Relaxed structures: P4/mmm FePt(001) on F-43m GaAs(110)

6 cells of FePt(001) on 2 of GaAs(110), with [100] along [001]; the film is strained by +3.6% and −2.3% in the plane and −0.7% along its normal. The learned potential PET-MAD placed the film on the substrate, for up to three pairs of terminations. DFT then relaxed up to 6 Å on each side of the interface, with the rest of the substrate held and the rest of the film rigid, and the same atoms of each slab alone.

The interface (24 As, 24 Fe, 24 Ga and 24 Pt atoms), relaxed in r2SCAN+rVV10:
96
Lattice="0 5.6497 0 -7.9899 0 0 0 0 50.4" pbc="T T F"
As -4.003 1.229 6.704
As -0.008 1.229 6.704
Ga -6 2.421 7.373
Ga -2.005 2.421 7.373
Ga -3.996 0.015 8.857
Ga -0.001 0.015 8.857
As -5.995 4.246 8.957
As -2 4.246 8.957
As -3.996 1.387 10.923
As -0.001 1.387 10.923
Ga -5.992 2.811 10.955
Ga -1.998 2.811 10.955
Ga -3.995 0 12.937
Ga 0 0 12.937
As -5.992 4.237 12.937
As -1.998 4.237 12.937
As -3.995 1.412 14.934
As 0 1.412 14.934
Ga -5.992 2.825 14.934
Ga -1.998 2.825 14.934
Ga -3.995 0 16.931
Ga 0 0 16.931
As -5.992 4.237 16.931
As -1.998 4.237 16.931
As -3.995 1.412 18.929
As 0 1.412 18.929
Ga -5.992 2.825 18.929
Ga -1.998 2.825 18.929
Ga -3.995 0 20.927
Ga 0 0 20.927
As -5.992 4.237 20.927
As -1.998 4.237 20.927
As -3.995 1.412 22.924
As 0 1.412 22.924
Ga -5.992 2.825 22.924
Ga -1.998 2.825 22.924
Ga -7.954 0.007 24.925
As -1.98 4.295 24.864
Ga -4.007 5.622 24.895
As -5.982 4.208 24.96
Ga -2.029 2.869 26.798
As -3.956 1.366 26.877
As -0.014 1.464 26.882
Ga -5.955 2.806 26.991
Ga -3.18 0.722 29.122
As -2.626 3.719 29.081
Ga -0.367 0.733 29.171
As -6.014 3.686 29.291
Fe -4.461 2.226 30.786
Fe -1.767 2.199 30.808
Fe -4.467 5.041 30.822
Fe -1.729 5.077 30.845
Fe -7.096 2.161 30.865
Fe -7.095 5.121 30.875
Pt -3.114 0.813 32.636
Pt -3.102 3.633 32.648
Pt -0.442 3.634 32.6
Pt -5.758 0.814 32.668
Pt -0.445 0.821 32.654
Pt -5.759 3.631 32.687
Fe -7.106 2.226 34.49
Fe -4.421 2.22 34.496
Fe -1.764 2.227 34.482
Fe -7.106 5.047 34.485
Fe -1.767 5.047 34.48
Fe -4.421 5.05 34.494
Pt -5.76 0.81 36.322
Pt -3.097 0.81 36.322
Pt -0.433 0.81 36.322
Pt -5.76 3.635 36.322
Pt -3.097 3.635 36.322
Pt -0.433 3.635 36.322
Fe -7.092 2.222 38.164
Fe -4.428 2.222 38.164
Fe -1.765 2.222 38.164
Fe -7.092 5.047 38.164
Fe -4.428 5.047 38.164
Fe -1.765 5.047 38.164
Pt -5.76 0.81 40.006
Pt -3.097 0.81 40.006
Pt -0.433 0.81 40.006
Pt -5.76 3.635 40.006
Pt -3.097 3.635 40.006
Pt -0.433 3.635 40.006
Fe -7.092 2.222 41.848
Fe -4.428 2.222 41.848
Fe -1.765 2.222 41.848
Fe -7.092 5.047 41.848
Fe -4.428 5.047 41.848
Fe -1.765 5.047 41.848
Pt -5.76 0.81 43.69
Pt -3.097 0.81 43.69
Pt -0.433 0.81 43.69
Pt -5.76 3.635 43.69
Pt -3.097 3.635 43.69
Pt -0.433 3.635 43.69

The strained slab of P4/mmm FePt(001) alone (24 Fe and 24 Pt atoms), relaxed in r2SCAN+rVV10:
48
Lattice="0 5.6497 0 -7.9899 0 0 0 0 25.92" pbc="T T F"
Fe -6.999 2.162 6.568
Fe -4.336 2.162 6.568
Fe -1.673 2.162 6.568
Fe -6.999 4.987 6.568
Fe -4.336 4.987 6.568
Fe -1.673 4.987 6.568
Pt -5.668 0.75 8.364
Pt -3.004 0.75 8.364
Pt -0.341 0.75 8.364
Pt -5.668 3.575 8.364
Pt -3.004 3.575 8.364
Pt -0.341 3.575 8.364
Fe -6.999 2.163 10.208
Fe -4.336 2.163 10.208
Fe -1.673 2.163 10.208
Fe -6.999 4.987 10.208
Fe -4.336 4.987 10.208
Fe -1.673 4.987 10.208
Pt -5.668 0.75 12.039
Pt -3.005 0.75 12.039
Pt -0.341 0.75 12.039
Pt -5.668 3.575 12.039
Pt -3.005 3.575 12.039
Pt -0.341 3.575 12.039
Fe -7 2.163 13.881
Fe -4.336 2.163 13.881
Fe -1.673 2.163 13.881
Fe -7 4.987 13.881
Fe -4.336 4.987 13.881
Fe -1.673 4.987 13.881
Pt -5.668 0.75 15.723
Pt -3.005 0.75 15.723
Pt -0.341 0.75 15.723
Pt -5.668 3.575 15.723
Pt -3.005 3.575 15.723
Pt -0.341 3.575 15.723
Fe -7 2.163 17.565
Fe -4.336 2.163 17.565
Fe -1.673 2.163 17.565
Fe -7 4.987 17.565
Fe -4.336 4.987 17.565
Fe -1.673 4.987 17.565
Pt -5.668 0.75 19.407
Pt -3.005 0.75 19.407
Pt -0.341 0.75 19.407
Pt -5.668 3.575 19.407
Pt -3.005 3.575 19.407
Pt -0.341 3.575 19.407
